Relaxed structures from a DFT study of SF4 adsorbed on Si0.5Ge0.5(100)-(2×1), with one H on each dimer atom

They can include metastable forms and reference structures, such as a clean host or a free molecule. Learned potentials proposed many of the starting structures, and made any amorphous part.

A slab (F4Ge28H24SSi28), relaxed in r2SCAN+rVV10 with the first 32 atoms held:
85
Lattice="11.0667 0 0 0 11.0667 0 0 0 32" pbc="T T F"
H 3.598 0.842 5.015
H 9.121 0.841 5.006
H 4.704 1.916 5.021
H 10.257 1.954 5.036
H 0.807 3.582 5.037
H 6.372 3.599 5.017
H 1.93 4.685 5.029
H 7.483 4.721 5.046
H 9.133 6.326 5.044
H 3.584 6.371 5
H 4.724 7.489 5.036
H 10.237 7.505 5.044
H 0.831 9.102 5.049
H 6.342 9.119 5.042
H 1.928 10.234 5.017
H 7.467 10.225 5.018
Ge 2.767 0 5.959
Ge 8.3 0 5.959
Si 0 2.767 5.959
Ge 5.533 2.767 5.959
Ge 2.767 5.533 5.959
Si 8.3 5.533 5.959
Si 0 8.3 5.959
Si 5.533 8.3 5.959
Si 1.383 1.383 7.343
Ge 6.917 1.383 7.343
Si 4.15 4.15 7.343
Ge 9.683 4.15 7.343
Si 1.383 6.917 7.343
Si 6.917 6.917 7.343
Ge 4.15 9.683 7.343
Ge 9.683 9.683 7.343
Si 2.724 2.807 8.675
Si 0.051 5.512 8.703
Ge 5.533 5.533 8.721
Ge 2.753 8.278 8.742
Si 8.258 8.303 8.688
Si 5.549 11.047 8.714
Ge 11.064 0.046 8.76
Ge 8.333 2.74 8.787
Ge 4.119 1.385 9.984
Ge 9.666 6.9 9.985
Si 1.37 4.13 10.137
Si 6.933 4.162 10.059
Si 1.395 9.701 10.056
Si 9.716 1.399 10.23
Ge 4.159 6.916 10.222
Ge 6.906 9.666 10.168
Ge 5.534 2.776 11.365
Si 8.281 5.542 11.354
Ge 11.054 8.323 11.363
Si 2.767 11.058 11.353
Si 0.039 2.766 11.58
Ge 2.729 5.491 11.625
Si 5.535 8.303 11.636
Ge 8.34 11.058 11.633
Si 1.462 1.291 12.821
Ge 9.636 4.241 12.849
Si 6.991 6.84 12.838
Si 4.084 9.777 12.832
Ge 6.827 1.434 12.928
Ge 1.279 6.981 12.934
Si 9.777 9.607 12.907
Ge 4.222 4.069 12.954
Si 4.995 0.453 14.11
Si 6.079 5.065 14.093
Si 10.516 6.052 14.143
Ge 8.794 7.784 14.119
Ge 2.254 8.887 14.103
Si 0.501 10.6 14.066
Ge 3.26 2.172 14.154
Ge 7.787 3.314 14.153
H 5.351 0.031 15.497
F 2.645 5.424 15.465
H 5.765 5.481 15.498
H 10.833 5.655 15.543
H 8.361 8.158 15.545
H 0.165 11.004 15.463
H 2.832 2.497 15.591
H 8.186 2.982 15.6
H 2.659 8.576 15.561
S 3.462 6.262 16.689
F 3.781 4.87 17.326
F 2.064 6.531 17.334
F 4.153 6.97 18.016

A slab (F4Ge28H24SSi28), relaxed in r2SCAN+rVV10 with the first 32 atoms held:
85
Lattice="11.0667 0 0 0 11.0667 0 0 0 32" pbc="T T F"
H 3.598 0.842 5.015
H 9.121 0.841 5.006
H 4.704 1.916 5.021
H 10.257 1.954 5.036
H 0.807 3.582 5.037
H 6.372 3.599 5.017
H 1.93 4.685 5.029
H 7.483 4.721 5.046
H 9.133 6.326 5.044
H 3.584 6.371 5
H 4.724 7.489 5.036
H 10.237 7.505 5.044
H 0.831 9.102 5.049
H 6.342 9.119 5.042
H 1.928 10.234 5.017
H 7.467 10.225 5.018
Ge 2.767 0 5.959
Ge 8.3 0 5.959
Si 0 2.767 5.959
Ge 5.533 2.767 5.959
Ge 2.767 5.533 5.959
Si 8.3 5.533 5.959
Si 0 8.3 5.959
Si 5.533 8.3 5.959
Si 1.383 1.383 7.343
Ge 6.917 1.383 7.343
Si 4.15 4.15 7.343
Ge 9.683 4.15 7.343
Si 1.383 6.917 7.343
Si 6.917 6.917 7.343
Ge 4.15 9.683 7.343
Ge 9.683 9.683 7.343
Si 2.725 2.806 8.674
Si 0.05 5.513 8.703
Ge 5.534 5.533 8.72
Ge 2.753 8.278 8.742
Si 8.258 8.305 8.688
Si 5.551 11.047 8.715
Ge 11.063 0.045 8.76
Ge 8.332 2.739 8.787
Ge 4.119 1.384 9.985
Ge 9.666 6.903 9.986
Si 1.367 4.127 10.133
Si 6.933 4.162 10.06
Si 1.392 9.7 10.055
Si 9.712 1.394 10.232
Ge 4.164 6.92 10.22
Ge 6.91 9.671 10.172
Ge 5.537 2.773 11.368
Si 8.278 5.547 11.352
Ge 11.048 8.33 11.367
Si 2.765 11.058 11.351
Si 0.037 2.76 11.576
Ge 2.728 5.494 11.611
Si 5.542 8.307 11.637
Ge 8.344 11.056 11.65
Si 1.455 1.283 12.821
Ge 9.639 4.243 12.838
Si 6.994 6.843 12.843
Si 4.077 9.771 12.826
Ge 6.829 1.436 12.943
Ge 4.223 4.078 12.942
Ge 1.286 6.987 12.922
Si 9.783 9.606 12.93
Si 4.975 0.459 14.096
Ge 3.248 2.185 14.141
Ge 7.776 3.345 14.14
Si 6.058 5.088 14.108
Si 10.527 6.048 14.13
Ge 8.802 7.777 14.13
Ge 2.269 8.874 14.12
Si 0.516 10.589 14.081
H 5.287 0.022 15.494
H 5.721 5.492 15.505
H 10.869 5.638 15.524
H 0.198 11.002 15.478
F 8.377 11.018 15.495
H 2.828 2.52 15.581
H 8.204 3.047 15.594
H 8.375 8.121 15.562
H 2.679 8.531 15.561
S 7.616 0.704 16.808
F 9.044 0.991 17.371
F 7.375 10.341 17.392
F 6.996 1.325 18.213

A slab (F4Ge28H24SSi28), relaxed in r2SCAN+rVV10 with the first 32 atoms held:
85
Lattice="11.0667 0 0 0 11.0667 0 0 0 32" pbc="T T F"
H 3.598 0.842 5.015
H 9.121 0.841 5.006
H 4.704 1.916 5.021
H 10.257 1.954 5.036
H 0.807 3.582 5.037
H 6.372 3.599 5.017
H 1.93 4.685 5.029
H 7.483 4.721 5.046
H 9.133 6.326 5.044
H 3.584 6.371 5
H 4.724 7.489 5.036
H 10.237 7.505 5.044
H 0.831 9.102 5.049
H 6.342 9.119 5.042
H 1.928 10.234 5.017
H 7.467 10.225 5.018
Ge 2.767 0 5.959
Ge 8.3 0 5.959
Si 0 2.767 5.959
Ge 5.533 2.767 5.959
Ge 2.767 5.533 5.959
Si 8.3 5.533 5.959
Si 0 8.3 5.959
Si 5.533 8.3 5.959
Si 1.383 1.383 7.343
Ge 6.917 1.383 7.343
Si 4.15 4.15 7.343
Ge 9.683 4.15 7.343
Si 1.383 6.917 7.343
Si 6.917 6.917 7.343
Ge 4.15 9.683 7.343
Ge 9.683 9.683 7.343
Si 2.725 2.807 8.675
Si 0.051 5.513 8.703
Ge 5.533 5.534 8.721
Ge 2.754 8.277 8.741
Si 8.258 8.303 8.688
Si 5.55 11.047 8.714
Ge 11.064 0.045 8.76
Ge 8.332 2.74 8.786
Ge 4.119 1.385 9.985
Ge 9.668 6.901 9.985
Si 1.37 4.131 10.137
Si 6.933 4.163 10.06
Si 1.394 9.699 10.054
Si 9.715 1.399 10.228
Ge 4.159 6.916 10.223
Ge 6.905 9.666 10.169
Ge 5.534 2.777 11.368
Si 8.283 5.542 11.352
Ge 11.055 8.322 11.364
Si 2.77 11.053 11.351
Si 0.036 2.767 11.577
Ge 2.725 5.496 11.626
Si 5.534 8.305 11.637
Ge 8.341 11.058 11.634
Si 1.452 1.282 12.811
Si 6.995 6.844 12.833
Si 4.077 9.771 12.837
Ge 6.83 1.436 12.93
Ge 9.636 4.242 12.85
Ge 1.283 6.989 12.939
Si 9.781 9.608 12.909
Ge 4.225 4.079 12.955
Si 5 0.447 14.107
Ge 3.26 2.16 14.127
Si 6.085 5.075 14.097
Si 10.521 6.053 14.142
Ge 8.797 7.784 14.118
Ge 2.263 8.879 14.131
Si 0.508 10.592 14.069
Ge 7.787 3.318 14.156
H 5.344 0.041 15.502
H 5.779 5.509 15.497
F 2.679 5.6 15.512
H 10.838 5.654 15.542
H 8.361 8.156 15.543
H 0.162 11.015 15.459
H 2.812 2.463 15.573
H 8.187 2.985 15.602
H 2.662 8.555 15.577
S 3.46 4.822 16.795
F 2.042 4.543 17.39
F 3.732 6.241 17.391
F 4.107 4.176 18.178

A slab (F4Ge28H24SSi28), relaxed in r2SCAN+rVV10 with the first 32 atoms held:
85
Lattice="11.0667 0 0 0 11.0667 0 0 0 32" pbc="T T F"
H 3.598 0.842 5.015
H 9.121 0.841 5.006
H 4.704 1.916 5.021
H 10.257 1.954 5.036
H 0.807 3.582 5.037
H 6.372 3.599 5.017
H 1.93 4.685 5.029
H 7.483 4.721 5.046
H 9.133 6.326 5.044
H 3.584 6.371 5
H 4.724 7.489 5.036
H 10.237 7.505 5.044
H 0.831 9.102 5.049
H 6.342 9.119 5.042
H 1.928 10.234 5.017
H 7.467 10.225 5.018
Ge 2.767 0 5.959
Ge 8.3 0 5.959
Si 0 2.767 5.959
Ge 5.533 2.767 5.959
Ge 2.767 5.533 5.959
Si 8.3 5.533 5.959
Si 0 8.3 5.959
Si 5.533 8.3 5.959
Si 1.383 1.383 7.343
Ge 6.917 1.383 7.343
Si 4.15 4.15 7.343
Ge 9.683 4.15 7.343
Si 1.383 6.917 7.343
Si 6.917 6.917 7.343
Ge 4.15 9.683 7.343
Ge 9.683 9.683 7.343
Si 2.725 2.806 8.675
Si 0.05 5.513 8.703
Ge 5.534 5.535 8.721
Ge 2.755 8.278 8.742
Si 8.257 8.303 8.689
Si 5.549 11.045 8.715
Ge 11.065 0.045 8.76
Ge 8.332 2.741 8.786
Ge 4.117 1.381 9.985
Ge 9.662 6.898 9.986
Si 1.369 4.129 10.133
Si 6.935 4.166 10.059
Si 1.399 9.703 10.055
Si 9.715 1.398 10.226
Ge 4.167 6.923 10.223
Ge 6.901 9.661 10.171
Ge 5.535 2.776 11.357
Si 8.277 5.546 11.363
Ge 11.054 8.323 11.356
Si 2.772 11.053 11.361
Si 0.036 2.764 11.575
Ge 2.733 5.495 11.61
Ge 8.338 11.055 11.628
Si 5.537 8.305 11.656
Si 1.455 1.288 12.817
Ge 9.633 4.233 12.846
Ge 6.832 1.439 12.921
Ge 4.231 4.08 12.939
Si 6.985 6.833 12.861
Ge 1.292 6.991 12.921
Si 9.783 9.611 12.901
Si 4.077 9.771 12.855
Si 4.985 0.478 14.093
Ge 3.249 2.192 14.136
Si 6.069 5.062 14.121
Si 10.538 6.041 14.126
Ge 8.818 7.773 14.102
Ge 2.252 8.88 14.133
Si 0.503 10.596 14.067
Ge 7.781 3.316 14.154
H 5.344 0.11 15.499
H 5.724 5.435 15.521
H 10.872 5.652 15.527
F 5.428 8.207 15.464
H 8.436 8.153 15.548
H 0.149 11.009 15.457
H 2.831 2.528 15.576
H 8.191 2.964 15.594
H 2.614 8.536 15.583
S 6.192 8.964 16.773
F 6.45 7.537 17.355
F 4.766 9.231 17.355
F 6.822 9.59 18.171

A slab (F4Ge28H24SSi28), relaxed in r2SCAN+rVV10 with the first 32 atoms held:
85
Lattice="11.0667 0 0 0 11.0667 0 0 0 32" pbc="T T F"
H 3.598 0.842 5.015
H 9.121 0.841 5.006
H 4.704 1.916 5.021
H 10.257 1.954 5.036
H 0.807 3.582 5.037
H 6.372 3.599 5.017
H 1.93 4.685 5.029
H 7.483 4.721 5.046
H 9.133 6.326 5.044
H 3.584 6.371 5
H 4.724 7.489 5.036
H 10.237 7.505 5.044
H 0.831 9.102 5.049
H 6.342 9.119 5.042
H 1.928 10.234 5.017
H 7.467 10.225 5.018
Ge 2.767 0 5.959
Ge 8.3 0 5.959
Si 0 2.767 5.959
Ge 5.533 2.767 5.959
Ge 2.767 5.533 5.959
Si 8.3 5.533 5.959
Si 0 8.3 5.959
Si 5.533 8.3 5.959
Si 1.383 1.383 7.343
Ge 6.917 1.383 7.343
Si 4.15 4.15 7.343
Ge 9.683 4.15 7.343
Si 1.383 6.917 7.343
Si 6.917 6.917 7.343
Ge 4.15 9.683 7.343
Ge 9.683 9.683 7.343
Ge 0.016 0.032 8.748
Si 2.73 2.807 8.677
Si 0.065 5.508 8.699
Ge 5.527 5.536 8.733
Si 8.257 8.304 8.686
Si 5.544 11.053 8.718
Ge 8.295 2.757 8.761
Ge 2.759 8.275 8.769
Ge 4.132 1.406 10.002
Ge 9.684 6.904 9.963
Si 9.664 1.376 10.13
Si 1.375 4.114 10.142
Si 6.92 4.167 10.079
Si 1.421 9.727 10.094
Ge 6.886 9.658 10.164
Ge 4.153 6.888 10.272
Si 8.287 5.57 11.333
Si 2.786 0.058 11.417
Ge 5.559 2.753 11.419
Ge 0.024 8.296 11.352
Si 10.99 2.758 11.454
Ge 8.377 11.028 11.579
Ge 2.734 5.43 11.706
Si 5.514 8.329 11.666
Si 1.223 1.262 12.726
Ge 9.652 4.265 12.805
Si 7.035 6.893 12.818
Ge 6.941 1.412 12.913
Si 9.794 9.577 12.866
Si 4.076 9.823 12.902
Ge 1.318 6.998 12.961
Ge 4.341 4.076 13.066
F 1.891 2.372 13.728
Ge 7.85 3.339 14.139
Si 6.189 5.146 14.103
Si 10.545 6.048 14.128
Ge 8.83 7.789 14.109
Si 0.449 10.567 14.082
Si 5.284 0.294 14.213
Ge 2.25 8.909 14.177
Ge 4.319 2.388 14.894
H 5.867 10.721 15.427
H 0.008 11.027 15.426
H 5.855 5.54 15.501
H 10.853 5.616 15.52
H 8.393 8.18 15.526
H 8.28 2.993 15.572
H 2.625 8.555 15.618
H 5.264 2.933 15.99
F 2.645 0.406 16.07
S 2.489 2.164 16.321
F 2.566 3.856 16.584
F 3.21 1.949 17.723

A slab (F4Ge28H24SSi28), relaxed in r2SCAN+rVV10 with the first 32 atoms held:
85
Lattice="11.0667 0 0 0 11.0667 0 0 0 32" pbc="T T F"
H 3.598 0.842 5.015
H 9.121 0.841 5.006
H 4.704 1.916 5.021
H 10.257 1.954 5.036
H 0.807 3.582 5.037
H 6.372 3.599 5.017
H 1.93 4.685 5.029
H 7.483 4.721 5.046
H 9.133 6.326 5.044
H 3.584 6.371 5
H 4.724 7.489 5.036
H 10.237 7.505 5.044
H 0.831 9.102 5.049
H 6.342 9.119 5.042
H 1.928 10.234 5.017
H 7.467 10.225 5.018
Ge 2.767 0 5.959
Ge 8.3 0 5.959
Si 0 2.767 5.959
Ge 5.533 2.767 5.959
Ge 2.767 5.533 5.959
Si 8.3 5.533 5.959
Si 0 8.3 5.959
Si 5.533 8.3 5.959
Si 1.383 1.383 7.343
Ge 6.917 1.383 7.343
Si 4.15 4.15 7.343
Ge 9.683 4.15 7.343
Si 1.383 6.917 7.343
Si 6.917 6.917 7.343
Ge 4.15 9.683 7.343
Ge 9.683 9.683 7.343
Si 2.723 2.808 8.678
Si 0.054 5.507 8.706
Ge 5.54 5.518 8.716
Ge 2.743 8.306 8.742
Si 8.262 8.299 8.687
Si 5.552 11.043 8.72
Ge 0.012 0.041 8.758
Ge 8.308 2.75 8.783
Ge 4.116 1.383 9.989
Ge 9.666 6.893 9.985
Si 1.37 4.124 10.146
Si 6.905 4.143 10.098
Si 1.414 9.734 10.101
Si 9.704 1.397 10.178
Ge 4.165 6.927 10.166
Ge 6.915 9.66 10.17
Si 2.803 0.035 11.429
Ge 5.511 2.724 11.427
Si 8.277 5.533 11.358
Ge 11.062 8.32 11.357
Si 11.057 2.748 11.547
Ge 2.758 5.526 11.579
Si 5.541 8.265 11.605
Ge 8.379 11.057 11.605
Si 1.368 1.281 12.845
Si 6.995 6.826 12.843
Si 4.106 9.714 12.824
Ge 6.894 1.411 12.934
Ge 9.624 4.229 12.85
Ge 1.296 6.983 12.914
Si 9.793 9.599 12.901
Ge 4.257 4.143 12.954
Ge 2.45 3.009 14.105
H 1.38 4.13 14.129
Si 10.528 6.047 14.12
Ge 8.803 7.781 14.108
Ge 2.273 8.86 14.131
Si 0.499 10.559 14.116
Ge 7.794 3.312 14.188
Si 6.096 5.081 14.156
Si 5.462 11.051 14.179
F 4.476 0.923 15.044
H 6.243 10.223 15.14
H 5.74 5.512 15.535
H 10.859 5.66 15.521
H 8.376 8.157 15.534
H 0.135 10.934 15.506
H 8.218 2.965 15.619
H 2.677 8.505 15.57
F 0.73 2.382 16.161
S 2.377 2.909 16.434
F 4.05 3.247 16.552
F 2.683 1.427 16.916
